Relaxed crystal structures

MgNbPd6 (P4/mmm), relaxed in r2SCAN:
{"group": "P4/mmm", "cell": {"a": 3.944, "c": 7.827}, "sites": [["Mg", "1a", 0, 0, 0], ["Nb", "1b", 0, 0, 0.5], ["Pd", "1c", 0.5, 0.5, 0], ["Pd", "1d", 0.5, 0.5, 0.5], ["Pd", "4i", 0, 0.5, 0.2564]]}

MgNbPd6 (Fm-3m), relaxed in r2SCAN:
{"group": "Fm-3m", "cell": {"a": 7.855}, "sites": [["Mg", "4a", 0, 0, 0], ["Nb", "4b", 0.5, 0.5, 0.5], ["Pd", "24d", 0, 0.25, 0.25]]}

Ti4Pd15Au (P4/mmm), relaxed in r2SCAN:
{"group": "P4/mmm", "cell": {"a": 3.903, "c": 19.616}, "sites": [["Ti", "2g", 0, 0, 0.1978], ["Ti", "2g", 0, 0, 0.4001], ["Pd", "1c", 0.5, 0.5, 0], ["Pd", "2e", 0, 0.5, 0.5], ["Pd", "2h", 0.5, 0.5, 0.2049], ["Pd", "2h", 0.5, 0.5, 0.4014], ["Pd", "4i", 0, 0.5, 0.1071], ["Pd", "4i", 0, 0.5, 0.3033], ["Au", "1a", 0, 0, 0]]}

Sr3Pd2Au3 (Cmcm), relaxed in r2SCAN:
{"group": "Cmcm", "cell": {"a": 4.492, "b": 11.298, "c": 16.335}, "sites": [["Sr", "4c", 0, 0.1084, 0.25], ["Sr", "8f", 0, 0.3814, 0.0902], ["Pd", "8f", 0, 0.3178, 0.618], ["Au", "4c", 0, 0.8269, 0.25], ["Au", "8f", 0, 0.0926, 0.0535]]}

Sr3Pd2Au3 (P-62m), relaxed in r2SCAN:
{"group": "P-62m", "cell": {"a": 7.234, "c": 4.317}, "sites": [["Sr", "3g", 0.3742, 0, 0.5], ["Pd", "2c", "1/3", "2/3", 0], ["Au", "3f", 0.7613, 0, 0]]}

Sr3Pd2Au3 (Cmcm), relaxed in PBEsol:
{"group": "Cmcm", "cell": {"a": 4.529, "b": 10.979, "c": 15.626}, "sites": [["Sr", "4c", 0, 0.1267, 0.25], ["Sr", "8f", 0, 0.4045, 0.0988], ["Pd", "8f", 0, 0.2947, 0.6063], ["Au", "4c", 0, 0.8399, 0.25], ["Au", "8f", 0, 0.1109, 0.0427]]}

SrPdAu (Imma), relaxed in r2SCAN:
{"group": "Imma", "cell": {"a": 5.639, "b": 5.71, "c": 7.966}, "sites": [["Sr", "4e", 0, 0.25, 0.1265], ["Pd", "4b", 0, 0, 0.5], ["Au", "4d", 0.25, 0.25, 0.75]]}

MgPd2Sn2 (Pmmn), relaxed in r2SCAN:
{"group": "Pmmn", "origin": 2, "cell": {"a": 4.51, "b": 4.586, "c": 9.514}, "sites": [["Mg", "2a", 0.25, 0.25, 0.1714], ["Pd", "2b", 0.25, 0.75, 0.0027], ["Pd", "2b", 0.25, 0.75, 0.3326], ["Sn", "2a", 0.25, 0.25, 0.4959], ["Sn", "2a", 0.25, 0.25, 0.8319]]}

MgPd2Sn2 (P-3m1), relaxed in r2SCAN:
{"group": "P-3m1", "cell": {"a": 4.596, "c": 5.384}, "sites": [["Mg", "1a", 0, 0, 0], ["Pd", "2d", "1/3", "2/3", 0.1604], ["Sn", "2d", "1/3", "2/3", 0.6606]]}
